Relaxed structures from a DFT study of atomic N adsorbed on fluorinated anatase TiO2(101), with 5.2 terminal F and 5.2 bridging F per nm²

They can include metastable forms and reference structures, such as a clean host or a free molecule. Learned potentials proposed many of the starting structures, and made any amorphous part.

A slab (F24NO84Ti48, net moment 1 μB), relaxed in r2SCAN+rVV10 with the first 42 atoms held:
157
Lattice="11.3252 0 0 0 10.2475 0 0 0 32" pbc="T T F"
F 3.767 3.546 5.002
F 7.538 3.544 5.002
F 11.314 3.545 5
F 1.879 8.669 5.002
F 5.65 8.667 5.001
F 9.429 8.669 5.001
F 3.764 1.224 6.089
F 7.542 1.224 6.09
F 11.317 1.224 6.089
F 1.877 6.347 6.089
F 5.652 6.347 6.089
F 9.429 6.348 6.089
Ti 3.766 3.128 6.697
Ti 7.542 3.128 6.697
Ti 11.317 3.127 6.695
Ti 1.878 8.25 6.697
Ti 5.652 8.25 6.696
Ti 9.428 8.251 6.696
O 1.878 3.411 6.979
O 5.653 3.412 6.982
O 9.428 3.411 6.98
O 3.765 8.535 6.982
O 7.541 8.535 6.98
O 11.316 8.536 6.98
O 3.765 4.921 7.495
O 7.541 4.921 7.494
O 11.316 4.92 7.494
O 1.878 10.044 7.495
O 5.653 10.044 7.493
O 9.428 10.045 7.494
Ti 3.766 0.142 7.724
Ti 7.541 0.141 7.724
Ti 11.317 0.142 7.724
Ti 1.879 5.265 7.725
Ti 5.654 5.265 7.725
Ti 9.43 5.266 7.725
O 3.767 1.957 8.402
O 7.542 1.957 8.403
O 11.316 1.958 8.403
O 1.879 7.081 8.402
O 5.655 7.081 8.403
O 9.43 7.081 8.403
O 1.879 4.925 9.567
O 5.652 4.925 9.567
O 9.429 4.925 9.566
O 3.766 10.048 9.572
O 7.538 10.047 9.567
O 11.318 10.048 9.567
Ti 3.766 1.677 10.271
Ti 7.54 1.676 10.264
Ti 11.317 1.676 10.264
Ti 1.882 6.798 10.264
Ti 5.651 6.798 10.264
Ti 9.429 6.803 10.264
O 1.879 2.015 10.471
O 5.654 2.015 10.471
O 9.429 2.019 10.469
O 3.766 7.147 10.468
O 7.539 7.145 10.464
O 11.319 7.145 10.464
O 3.766 3.508 11.019
O 7.54 3.508 11.022
O 11.317 3.508 11.023
O 1.882 8.633 11.032
O 5.651 8.632 11.033
O 9.429 8.633 11.023
Ti 1.878 3.852 11.226
Ti 5.654 3.852 11.226
Ti 9.429 3.856 11.215
Ti 3.766 8.991 11.218
Ti 7.54 8.976 11.219
Ti 11.318 8.976 11.219
O 3.766 0.588 11.92
O 7.542 0.585 11.906
O 11.316 0.586 11.906
O 1.878 5.711 11.904
O 5.654 5.711 11.904
O 9.429 5.718 11.902
O 1.888 3.554 13.095
O 5.644 3.554 13.095
O 9.429 3.563 13.085
O 3.766 8.679 13.108
O 7.545 8.673 13.093
O 11.313 8.673 13.093
Ti 3.766 0.287 13.804
Ti 7.54 0.287 13.77
Ti 11.318 0.287 13.77
Ti 1.882 5.4 13.771
Ti 5.651 5.4 13.771
Ti 9.429 5.415 13.769
O 1.881 0.632 13.985
O 5.651 0.632 13.985
O 9.429 0.614 13.994
O 3.766 5.766 13.959
O 7.538 5.76 13.967
O 11.319 5.76 13.967
O 7.549 2.126 14.498
O 11.309 2.126 14.498
O 1.885 7.241 14.544
O 5.648 7.241 14.544
O 3.766 2.108 14.597
O 9.429 7.242 14.555
Ti 9.429 2.459 14.731
Ti 3.766 7.594 14.715
Ti 7.535 7.579 14.742
Ti 11.322 7.579 14.742
Ti 1.869 2.453 14.773
Ti 5.663 2.453 14.773
O 1.896 4.354 15.43
O 5.636 4.354 15.43
O 9.429 4.352 15.416
O 0.025 9.465 15.426
O 7.508 9.465 15.426
O 3.767 9.454 15.46
O 1.768 2.203 16.607
O 5.765 2.203 16.607
O 9.429 2.202 16.588
O 0.018 7.313 16.609
O 3.766 7.293 16.631
O 7.515 7.313 16.609
Ti 9.429 4.042 17.245
Ti 0.003 9.154 17.25
Ti 7.53 9.154 17.25
Ti 1.864 4.011 17.254
Ti 5.668 4.011 17.254
Ti 3.766 9.012 17.286
O 3.766 4.302 17.525
O 7.55 4.382 17.499
O 11.308 4.382 17.499
O 9.429 9.462 17.476
O 1.93 9.532 17.56
O 5.602 9.532 17.56
O 7.568 0.747 17.965
O 11.29 0.747 17.964
N 3.767 1.222 18.029
O 9.429 5.895 18.021
O 1.887 5.855 18.061
O 5.646 5.855 18.062
Ti 9.429 1.031 18.297
Ti 7.54 6.159 18.327
Ti 11.318 6.159 18.327
Ti 3.766 6.052 18.409
Ti 1.783 1.032 18.473
Ti 5.75 1.031 18.473
F 9.429 2.929 18.887
F 1.812 2.957 18.937
F 5.72 2.957 18.937
F 0.015 8.071 18.903
F 7.518 8.071 18.903
O 3.766 0.343 19.037
F 3.767 7.922 18.969
F 9.429 0.602 19.987
F 7.561 5.742 20.022
F 11.297 5.742 20.021
F 3.766 5.542 20.073
F 1.401 0.72 20.156
F 6.131 0.719 20.156

A slab (F24NO84Ti48, net moment 1 μB), relaxed in r2SCAN+rVV10 with the first 42 atoms held:
157
Lattice="11.3252 0 0 0 10.2475 0 0 0 32" pbc="T T F"
F 3.767 3.546 5.002
F 7.538 3.544 5.002
F 11.314 3.545 5
F 1.879 8.669 5.002
F 5.65 8.667 5.001
F 9.429 8.669 5.001
F 3.764 1.224 6.089
F 7.542 1.224 6.09
F 11.317 1.224 6.089
F 1.877 6.347 6.089
F 5.652 6.347 6.089
F 9.429 6.348 6.089
Ti 3.766 3.128 6.697
Ti 7.542 3.128 6.697
Ti 11.317 3.127 6.695
Ti 1.878 8.25 6.697
Ti 5.652 8.25 6.696
Ti 9.428 8.251 6.696
O 1.878 3.411 6.979
O 5.653 3.412 6.982
O 9.428 3.411 6.98
O 3.765 8.535 6.982
O 7.541 8.535 6.98
O 11.316 8.536 6.98
O 3.765 4.921 7.495
O 7.541 4.921 7.494
O 11.316 4.92 7.494
O 1.878 10.044 7.495
O 5.653 10.044 7.493
O 9.428 10.045 7.494
Ti 3.766 0.142 7.724
Ti 7.541 0.141 7.724
Ti 11.317 0.142 7.724
Ti 1.879 5.265 7.725
Ti 5.654 5.265 7.725
Ti 9.43 5.266 7.725
O 3.767 1.957 8.402
O 7.542 1.957 8.403
O 11.316 1.958 8.403
O 1.879 7.081 8.402
O 5.655 7.081 8.403
O 9.43 7.081 8.403
O 1.879 4.924 9.569
O 5.653 4.922 9.568
O 9.427 4.924 9.569
O 7.544 10.05 9.567
O 11.316 10.046 9.566
O 3.762 10.05 9.567
Ti 3.767 1.671 10.27
Ti 7.541 1.671 10.27
Ti 11.316 1.677 10.265
Ti 1.882 6.805 10.265
Ti 5.654 6.804 10.26
Ti 9.425 6.805 10.265
O 1.88 2.021 10.468
O 5.653 2.025 10.464
O 9.427 2.021 10.469
O 3.766 7.143 10.467
O 7.541 7.143 10.467
O 11.316 7.148 10.467
O 3.766 3.508 11.034
O 7.541 3.508 11.034
O 11.316 3.507 11.029
O 1.88 8.634 11.031
O 5.653 8.636 11.008
O 9.427 8.634 11.032
Ti 1.88 3.856 11.218
Ti 5.654 3.853 11.224
Ti 9.427 3.856 11.218
Ti 3.77 8.987 11.223
Ti 7.537 8.987 11.223
Ti 11.316 8.981 11.218
O 3.782 0.586 11.911
O 7.525 0.586 11.912
O 11.316 0.59 11.897
O 1.875 5.714 11.905
O 5.653 5.715 11.902
O 9.431 5.714 11.905
O 1.877 3.558 13.099
O 5.653 3.559 13.107
O 9.429 3.558 13.099
O 3.79 8.671 13.089
O 7.516 8.671 13.089
O 11.316 8.689 13.102
Ti 3.759 0.274 13.801
Ti 7.548 0.273 13.802
Ti 11.316 0.303 13.77
Ti 1.879 5.417 13.77
Ti 5.653 5.449 13.763
Ti 9.427 5.417 13.77
O 1.869 0.682 13.921
O 9.438 0.682 13.921
O 5.653 0.608 14.048
O 3.761 5.772 13.968
O 7.544 5.771 13.968
O 11.315 5.773 13.971
O 5.653 7.269 14.538
O 3.774 2.116 14.562
O 7.532 2.116 14.562
O 11.316 2.128 14.585
O 1.873 7.241 14.557
O 9.432 7.24 14.557
Ti 1.879 2.469 14.745
Ti 5.653 2.475 14.749
Ti 9.427 2.469 14.745
Ti 7.551 7.604 14.749
Ti 11.315 7.598 14.745
Ti 3.753 7.604 14.75
O 1.873 4.355 15.428
O 5.652 4.393 15.417
O 9.431 4.354 15.428
O 3.572 9.452 15.397
O 7.734 9.452 15.397
O 11.316 9.496 15.428
O 1.905 2.197 16.623
O 9.403 2.197 16.623
O 5.655 2.275 16.645
O 3.825 7.335 16.628
O 7.48 7.334 16.628
O 11.315 7.351 16.619
O 5.654 9.709 16.85
Ti 5.651 4.122 17.227
Ti 1.876 4.048 17.254
Ti 9.427 4.049 17.255
Ti 3.701 9.138 17.294
Ti 7.603 9.137 17.294
Ti 11.315 9.18 17.261
O 3.765 4.401 17.505
O 7.539 4.401 17.505
O 11.315 4.364 17.519
O 1.854 9.558 17.506
O 9.452 9.557 17.507
O 1.865 5.879 18.021
O 9.439 5.879 18.021
N 5.653 9.036 18.021
O 3.825 0.729 18.086
O 7.483 0.728 18.086
O 11.316 0.803 18.098
O 5.652 5.923 18.084
Ti 1.874 1.074 18.342
Ti 9.425 1.074 18.342
Ti 11.315 6.173 18.332
Ti 5.651 1.21 18.394
Ti 3.747 6.17 18.365
Ti 7.557 6.17 18.366
F 1.909 2.968 18.919
F 9.393 2.968 18.919
F 3.394 8.004 18.937
F 7.912 8.003 18.938
F 11.316 8.081 18.908
F 5.65 3.027 18.953
F 1.914 0.648 20.035
F 9.395 0.649 20.035
F 3.777 5.689 20.042
F 7.528 5.686 20.042
F 11.314 5.755 20.025
F 5.656 0.784 20.094

A slab (F24NO84Ti48, net moment 1 μB), relaxed in r2SCAN+rVV10 with the first 42 atoms held:
157
Lattice="11.3252 0 0 0 10.2475 0 0 0 32" pbc="T T F"
F 3.767 3.546 5.002
F 7.538 3.544 5.002
F 11.314 3.545 5
F 1.879 8.669 5.002
F 5.65 8.667 5.001
F 9.429 8.669 5.001
F 3.764 1.224 6.089
F 7.542 1.224 6.09
F 11.317 1.224 6.089
F 1.877 6.347 6.089
F 5.652 6.347 6.089
F 9.429 6.348 6.089
Ti 3.766 3.128 6.697
Ti 7.542 3.128 6.697
Ti 11.317 3.127 6.695
Ti 1.878 8.25 6.697
Ti 5.652 8.25 6.696
Ti 9.428 8.251 6.696
O 1.878 3.411 6.979
O 5.653 3.412 6.982
O 9.428 3.411 6.98
O 3.765 8.535 6.982
O 7.541 8.535 6.98
O 11.316 8.536 6.98
O 3.765 4.921 7.495
O 7.541 4.921 7.494
O 11.316 4.92 7.494
O 1.878 10.044 7.495
O 5.653 10.044 7.493
O 9.428 10.045 7.494
Ti 3.766 0.142 7.724
Ti 7.541 0.141 7.724
Ti 11.317 0.142 7.724
Ti 1.879 5.265 7.725
Ti 5.654 5.265 7.725
Ti 9.43 5.266 7.725
O 3.767 1.957 8.402
O 7.542 1.957 8.403
O 11.316 1.958 8.403
O 1.879 7.081 8.402
O 5.655 7.081 8.403
O 9.43 7.081 8.403
O 1.88 4.924 9.569
O 5.652 4.924 9.569
O 9.429 4.924 9.564
O 3.766 10.048 9.568
O 7.539 10.049 9.567
O 11.317 10.05 9.567
Ti 3.766 1.68 10.267
Ti 7.54 1.677 10.264
Ti 11.318 1.677 10.264
Ti 1.878 6.796 10.265
Ti 5.654 6.796 10.265
Ti 9.429 6.802 10.265
O 1.881 2.021 10.468
O 5.652 2.021 10.469
O 9.429 2.019 10.466
O 3.766 7.143 10.466
O 7.54 7.144 10.468
O 11.318 7.144 10.468
O 3.766 3.507 11.033
O 7.539 3.51 11.024
O 11.318 3.51 11.024
O 1.881 8.632 11.024
O 5.652 8.632 11.025
O 9.429 8.634 11.025
Ti 1.878 3.855 11.23
Ti 5.654 3.855 11.23
Ti 9.429 3.853 11.215
Ti 3.766 8.981 11.209
Ti 7.54 8.98 11.221
Ti 11.318 8.98 11.221
O 3.766 0.585 11.908
O 7.535 0.593 11.906
O 11.324 0.593 11.906
O 1.883 5.71 11.91
O 5.65 5.71 11.91
O 9.429 5.712 11.898
O 1.876 3.554 13.106
O 5.656 3.554 13.106
O 9.429 3.55 13.083
O 3.766 8.675 13.096
O 7.537 8.683 13.091
O 11.321 8.683 13.09
Ti 3.766 0.29 13.778
Ti 7.537 0.296 13.776
Ti 11.321 0.296 13.776
Ti 1.875 5.405 13.779
Ti 5.658 5.405 13.779
Ti 9.429 5.417 13.768
O 1.881 0.638 13.986
O 5.651 0.638 13.986
O 9.429 0.655 13.959
O 3.766 5.762 13.975
O 7.538 5.763 13.965
O 11.32 5.763 13.965
O 3.766 2.126 14.523
O 1.882 7.246 14.543
O 5.651 7.246 14.543
O 9.429 7.245 14.535
O 0.002 2.121 14.572
O 7.531 2.121 14.572
Ti 9.429 2.47 14.738
Ti 3.766 7.59 14.713
Ti 7.541 7.589 14.743
Ti 11.317 7.589 14.743
Ti 1.888 2.464 14.777
Ti 5.645 2.464 14.777
O 1.886 4.349 15.443
O 5.646 4.349 15.443
O 9.429 4.356 15.395
O 3.767 9.469 15.435
O 7.552 9.473 15.414
O 11.306 9.472 15.414
O 1.97 2.202 16.644
O 5.562 2.202 16.645
O 9.429 2.227 16.599
O 0.002 7.325 16.602
O 3.767 7.309 16.625
O 7.53 7.325 16.602
Ti 9.429 4.071 17.238
Ti 0.007 9.166 17.25
Ti 1.861 4.052 17.282
Ti 5.671 4.053 17.282
Ti 3.766 9.058 17.251
Ti 7.526 9.166 17.25
O 7.562 4.467 17.402
O 11.296 4.467 17.402
O 1.884 9.505 17.502
O 5.649 9.505 17.503
O 9.429 9.488 17.515
O 3.766 4.33 17.594
O 7.565 0.77 17.961
O 11.293 0.771 17.961
O 1.893 5.88 18.063
O 5.64 5.881 18.063
O 9.429 5.921 18.068
N 3.767 0.746 18.223
Ti 9.43 1.052 18.295
Ti 7.55 6.189 18.328
Ti 11.308 6.189 18.328
Ti 1.794 1.096 18.396
Ti 5.741 1.097 18.396
Ti 3.766 6.123 18.408
O 3.764 1.845 18.894
F 1.447 3.012 18.898
F 6.085 3.013 18.898
F 9.429 2.985 18.873
F 3.766 8.023 18.95
F 0.004 8.079 18.909
F 7.529 8.079 18.909
F 9.43 0.671 19.997
F 0.004 5.714 20.009
F 7.528 5.714 20.009
F 1.699 0.546 20.053
F 5.833 0.548 20.053
F 3.767 5.676 20.091

A slab (F24NO84Ti48, net moment 1 μB), relaxed in r2SCAN+rVV10 with the first 42 atoms held:
157
Lattice="11.3252 0 0 0 10.2475 0 0 0 32" pbc="T T F"
F 3.767 3.546 5.002
F 7.538 3.544 5.002
F 11.314 3.545 5
F 1.879 8.669 5.002
F 5.65 8.667 5.001
F 9.429 8.669 5.001
F 3.764 1.224 6.089
F 7.542 1.224 6.09
F 11.317 1.224 6.089
F 1.877 6.347 6.089
F 5.652 6.347 6.089
F 9.429 6.348 6.089
Ti 3.766 3.128 6.697
Ti 7.542 3.128 6.697
Ti 11.317 3.127 6.695
Ti 1.878 8.25 6.697
Ti 5.652 8.25 6.696
Ti 9.428 8.251 6.696
O 1.878 3.411 6.979
O 5.653 3.412 6.982
O 9.428 3.411 6.98
O 3.765 8.535 6.982
O 7.541 8.535 6.98
O 11.316 8.536 6.98
O 3.765 4.921 7.495
O 7.541 4.921 7.494
O 11.316 4.92 7.494
O 1.878 10.044 7.495
O 5.653 10.044 7.493
O 9.428 10.045 7.494
Ti 3.766 0.142 7.724
Ti 7.541 0.141 7.724
Ti 11.317 0.142 7.724
Ti 1.879 5.265 7.725
Ti 5.654 5.265 7.725
Ti 9.43 5.266 7.725
O 3.767 1.957 8.402
O 7.542 1.957 8.403
O 11.316 1.958 8.403
O 1.879 7.081 8.402
O 5.655 7.081 8.403
O 9.43 7.081 8.403
O 1.88 4.926 9.568
O 5.653 4.925 9.568
O 9.427 4.926 9.568
O 3.768 10.049 9.568
O 7.539 10.048 9.568
O 11.316 10.048 9.564
Ti 3.766 1.678 10.265
Ti 7.542 1.678 10.265
Ti 11.316 1.67 10.26
Ti 1.878 6.802 10.264
Ti 5.654 6.801 10.265
Ti 9.429 6.802 10.264
O 1.879 2.019 10.469
O 5.654 2.022 10.467
O 9.429 2.019 10.47
O 3.767 7.143 10.469
O 7.541 7.143 10.469
O 11.317 7.142 10.465
O 3.765 3.509 11.027
O 7.542 3.509 11.027
O 11.316 3.509 11.023
O 1.881 8.633 11.023
O 5.654 8.631 11.03
O 9.427 8.633 11.023
Ti 1.876 3.855 11.222
Ti 5.654 3.855 11.222
Ti 9.432 3.855 11.222
Ti 3.766 8.979 11.22
Ti 7.542 8.979 11.22
Ti 11.316 8.97 11.235
O 3.771 0.589 11.906
O 7.536 0.588 11.906
O 11.316 0.584 11.899
O 1.873 5.717 11.908
O 5.654 5.715 11.906
O 9.436 5.716 11.909
O 1.873 3.56 13.095
O 5.654 3.561 13.096
O 9.434 3.561 13.095
O 3.76 8.681 13.1
O 7.547 8.681 13.1
O 11.317 8.668 13.091
Ti 3.766 0.291 13.773
Ti 7.541 0.291 13.773
Ti 11.316 0.283 13.763
Ti 1.87 5.422 13.774
Ti 5.654 5.42 13.773
Ti 9.437 5.422 13.774
O 1.88 0.641 13.965
O 5.654 0.638 13.976
O 9.427 0.641 13.965
O 3.764 5.774 13.971
O 7.543 5.774 13.971
O 11.316 5.764 13.999
O 3.767 2.126 14.534
O 7.54 2.126 14.534
O 11.316 2.121 14.546
O 5.654 7.251 14.549
O 1.875 7.248 14.566
O 9.433 7.247 14.567
Ti 1.878 2.461 14.743
Ti 5.654 2.464 14.746
Ti 9.429 2.461 14.743
Ti 3.764 7.59 14.748
Ti 7.544 7.59 14.748
Ti 11.317 7.594 14.816
O 1.892 4.348 15.423
O 9.417 4.349 15.424
O 5.654 4.354 15.425
O 3.768 9.481 15.436
O 7.539 9.481 15.436
O 11.315 9.479 15.397
O 1.894 2.188 16.609
O 5.653 2.198 16.611
O 9.413 2.189 16.609
O 3.767 7.329 16.619
O 7.54 7.329 16.618
O 11.32 7.369 16.678
Ti 1.878 4.029 17.247
Ti 9.429 4.029 17.247
Ti 5.654 4.037 17.253
Ti 3.773 9.165 17.265
Ti 7.537 9.165 17.264
Ti 11.318 9.294 17.265
O 11.317 4.298 17.485
O 3.774 4.371 17.508
O 7.534 4.371 17.508
O 1.889 9.539 17.515
O 5.654 9.502 17.531
O 9.418 9.541 17.513
O 1.876 5.86 18.029
O 5.654 5.89 18.034
O 9.432 5.86 18.029
O 3.776 0.777 18.054
O 7.53 0.778 18.053
O 11.317 0.811 18.065
Ti 11.317 6.107 18.348
Ti 3.767 6.157 18.32
Ti 7.542 6.157 18.32
Ti 1.91 1.069 18.352
Ti 5.654 1.055 18.352
Ti 9.397 1.069 18.35
F 1.911 2.955 18.922
F 5.654 2.95 18.917
F 9.399 2.955 18.922
F 3.736 8.071 18.91
F 7.572 8.071 18.91
N 11.303 8.095 18.967
F 1.887 0.614 20.039
F 5.655 0.622 20.043
F 9.418 0.611 20.037
F 3.761 5.748 20.018
F 7.546 5.748 20.018
F 11.318 5.667 20.041
F 11.286 8.521 20.227
